Relaxed crystal structures

Hg2GeF6 (R3m), relaxed in r2SCAN:
{"group": "R3m", "cell": {"a": 5.77, "c": 18.564}, "sites": [["Hg", "3a", 0, 0, 0], ["Hg", "3a", 0, 0, 0.1372], ["Ge", "3a", 0, 0, 0.3115], ["F", "9b", 0.1498, 0.8502, 0.3616], ["F", "9b", 0.1879, 0.8121, 0.9154]]}

Hg2SiF6 (R3m), relaxed in r2SCAN:
{"group": "R3m", "cell": {"a": 5.617, "c": 18.879}, "sites": [["Hg", "3a", 0, 0, 0], ["Hg", "3a", 0, 0, 0.1353], ["Si", "3a", 0, 0, 0.3046], ["F", "9b", 0.1434, 0.8566, 0.3518], ["F", "9b", 0.1914, 0.8086, 0.9144]]}

Cd2SiF6 (R3m), relaxed in r2SCAN:
{"group": "R3m", "cell": {"a": 5.519, "c": 18.828}, "sites": [["Cd", "3a", 0, 0, 0], ["Cd", "3a", 0, 0, 0.1391], ["Si", "3a", 0, 0, 0.3043], ["F", "9b", 0.1462, 0.8538, 0.3513], ["F", "9b", 0.1885, 0.8115, 0.9143]]}

Hg2ZrF6 (R3), relaxed in r2SCAN:
{"group": "R3", "cell": {"a": 6.656, "c": 12.473}, "sites": [["Hg", "3a", 0, 0, 0], ["Hg", "3a", 0, 0, 0.2063], ["Zr", "3a", 0, 0, 0.476], ["F", "9b", 0.3144, 0.433, 0.0304], ["F", "9b", 0.7478, 0.6287, 0.886]]}

In2TiF6 (P63mc), relaxed in r2SCAN:
{"group": "P6_3mc", "cell": {"a": 6.07, "c": 9.755}, "sites": [["In", "2b", "1/3", "2/3", 0.89], ["In", "2a", 0, 0, 0.1062], ["Ti", "2b", "1/3", "2/3", 0.3248], ["F", "6c", 0.1851, 0.8149, 0.4335], ["F", "6c", 0.4808, 0.5192, 0.2171]]}

Ga2TiF6 (R3m), relaxed in PBEsol:
{"group": "R3m", "cell": {"a": 5.894, "c": 17.83}, "sites": [["Ga", "3a", 0, 0, 0], ["Ga", "3a", 0, 0, 0.2166], ["Ti", "3a", 0, 0, 0.5285], ["F", "9b", 0.1505, 0.8495, 0.5903], ["F", "9b", 0.1796, 0.8204, 0.1384]]}

Hg2SiF6 (P3m1), relaxed in r2SCAN:
{"group": "P3m1", "cell": {"a": 5.362, "c": 6.419}, "sites": [["Hg", "1c", "2/3", "1/3", 0], ["Hg", "1c", "2/3", "1/3", 0.4001], ["Si", "1a", 0, 0, 0.8421], ["F", "3d", 0.149, 0.851, -0.0105], ["F", "3d", 0.8479, 0.1521, 0.6894]]}

Hg2HfF6 (R3m), relaxed in r2SCAN:
{"group": "R3m", "cell": {"a": 6.299, "c": 16.819}, "sites": [["Hg", "3a", 0, 0, 0], ["Hg", "3a", 0, 0, 0.1511], ["Hf", "3a", 0, 0, 0.3523], ["F", "9b", 0.1536, 0.8464, 0.4089], ["F", "9b", 0.1929, 0.8071, 0.9324]]}
